Relaxed structures: Fm-3m TiN(100) on Fd-3m ZnAl2O4(100)

4 cells of TiN(100) on 1 of ZnAl2O4(100), with [01-1] along [011]; the film is strained by −4.8% and −4.8% in the plane and +1.8% along its normal. The learned potential PET-MAD placed the film on the substrate, for up to three pairs of terminations. DFT then relaxed up to 6 Å on each side of the interface, with the rest of the substrate held and the rest of the film rigid, and the same atoms of each slab alone.

The strained slab of Fm-3m TiN(100) alone (24 N and 24 Ti atoms), relaxed in r2SCAN+rVV10:
48
Lattice="5.7 0 0 0 5.7 0 0 0 24" pbc="T T F"
N 1.449 2.646 6.522
N 4.299 2.646 6.522
N 1.449 5.496 6.522
N 4.299 5.496 6.522
Ti 0.024 1.221 6.732
Ti 2.874 1.221 6.732
Ti 0.024 4.071 6.732
Ti 2.874 4.071 6.732
N 0.024 1.221 8.748
N 2.874 1.221 8.749
N 0.024 4.071 8.748
N 2.874 4.071 8.749
Ti 1.449 2.646 8.783
Ti 4.299 2.646 8.783
Ti 1.449 5.496 8.783
Ti 4.299 5.496 8.783
Ti 0.025 1.221 10.875
Ti 2.875 1.221 10.876
N 1.45 2.646 10.935
N 4.3 2.646 10.935
Ti 0.025 4.071 10.876
Ti 2.875 4.071 10.876
N 1.45 5.496 10.935
N 4.3 5.496 10.935
N 0.025 1.22 13.063
N 2.875 1.22 13.063
Ti 1.449 2.647 13.091
Ti 4.299 2.647 13.091
N 0.025 4.07 13.063
N 2.875 4.07 13.063
Ti 1.449 5.497 13.091
Ti 4.299 5.497 13.091
Ti 0.022 1.22 15.207
Ti 2.872 1.22 15.207
N 1.448 2.645 15.224
N 4.298 2.645 15.224
Ti 0.022 4.07 15.207
Ti 2.872 4.07 15.207
N 1.448 5.495 15.224
N 4.298 5.495 15.224
Ti 1.449 2.645 17.251
Ti 4.299 2.645 17.251
Ti 1.449 5.495 17.251
Ti 4.299 5.495 17.251
N 0.024 1.221 17.489
N 2.874 1.221 17.489
N 0.024 4.071 17.489
N 2.874 4.071 17.489

The interface (18 Al, 24 N, 36 O, 24 Ti and 9 Zn atoms), relaxed in r2SCAN+rVV10:
111
Lattice="5.7 0 0 0 5.7 0 0 0 44.8" pbc="T T F"
O 1.256 3.025 6.554
O 4.095 4.468 7.063
Al 5.627 3.745 7.23
Zn 2.728 3.066 7.695
O 5.605 1.133 8.732
Al 4.187 5.597 8.791
O 2.794 1.261 8.876
O 0.087 4.39 8.888
Al 1.339 0.062 9.102
O 2.712 4.457 9.12
Zn 5.699 2.673 9.939
O 4.083 0.008 10.796
O 1.557 0.072 10.906
Al 2.865 1.448 10.921
O 4.112 2.855 11.047
Al 2.824 4.289 10.957
O 1.567 2.847 11.066
Zn 5.629 0.003 11.967
O 2.85 1.587 12.847
O 2.85 4.113 12.847
Al 1.425 2.85 12.962
Al 4.275 2.85 12.962
O 0 1.587 13.076
O 0 4.113 13.076
Zn 2.85 0 13.969
O 1.263 2.85 14.863
O 4.437 2.85 14.863
Al 0 1.425 14.977
Al 0 4.275 14.977
O 1.263 0 15.092
O 4.437 0 15.092
Zn 2.85 2.85 15.985
O 0 1.263 16.878
O 0 4.437 16.878
Al 1.425 0 16.992
Al 4.275 0 16.992
O 2.85 1.263 17.107
O 2.85 4.437 17.107
Zn 0 2.85 18
O 1.587 0 18.893
O 4.113 0 18.893
Al 2.85 1.425 19.008
Al 2.85 4.275 19.008
O 1.587 2.85 19.122
O 4.113 2.85 19.122
Zn 0 -0.001 19.989
O 2.854 1.576 20.926
O 2.854 4.123 20.927
Al 1.447 2.85 21.027
Al 4.274 2.85 21.012
O 0.028 1.591 21.099
O 0.028 4.108 21.099
Zn 2.891 0 22.114
Al 5.671 1.399 22.947
O 4.458 2.849 22.924
Al 5.671 4.3 22.947
O 1.232 2.849 22.966
O 4.546 0 23.065
O 1.257 5.699 23.35
Zn 2.887 2.848 24.123
Al 1.938 5.698 25.073
O 2.903 1.404 25.294
O 2.903 4.292 25.294
N 1.26 5.697 26.836
Ti 2.841 1.447 27.289
Ti 2.841 4.247 27.289
N 4.267 2.847 27.364
Ti 5.668 1.415 27.514
N 1.393 2.847 27.462
Ti 5.668 4.279 27.514
N 4.225 5.697 27.498
N 2.81 1.418 29.518
N 5.667 1.421 29.53
N 2.81 4.276 29.518
N 5.667 4.272 29.53
Ti 1.407 2.847 29.617
Ti 4.221 2.847 29.572
Ti 4.22 5.697 29.625
Ti 1.405 5.697 29.688
Ti 2.816 1.421 31.681
Ti 5.664 1.42 31.674
Ti 2.816 4.272 31.681
Ti 5.664 4.273 31.674
N 1.391 2.847 31.765
N 4.242 2.846 31.753
N 1.392 5.697 31.759
N 4.24 5.697 31.771
N 2.815 1.421 33.875
N 5.665 1.421 33.875
Ti 1.389 2.847 33.903
Ti 4.239 2.847 33.903
N 2.815 4.271 33.875
N 5.665 4.271 33.875
Ti 1.389 5.697 33.903
Ti 4.239 5.697 33.903
Ti 2.812 1.42 36.019
Ti 5.662 1.42 36.019
N 1.388 2.845 36.036
N 4.238 2.845 36.036
Ti 2.812 4.27 36.019
Ti 5.662 4.27 36.019
N 1.388 5.695 36.036
N 4.238 5.695 36.036
Ti 1.389 2.845 38.063
Ti 4.239 2.845 38.063
Ti 1.389 5.695 38.063
Ti 4.239 5.695 38.063
N 2.814 1.422 38.302
N 5.664 1.422 38.302
N 2.814 4.272 38.302
N 5.664 4.272 38.302
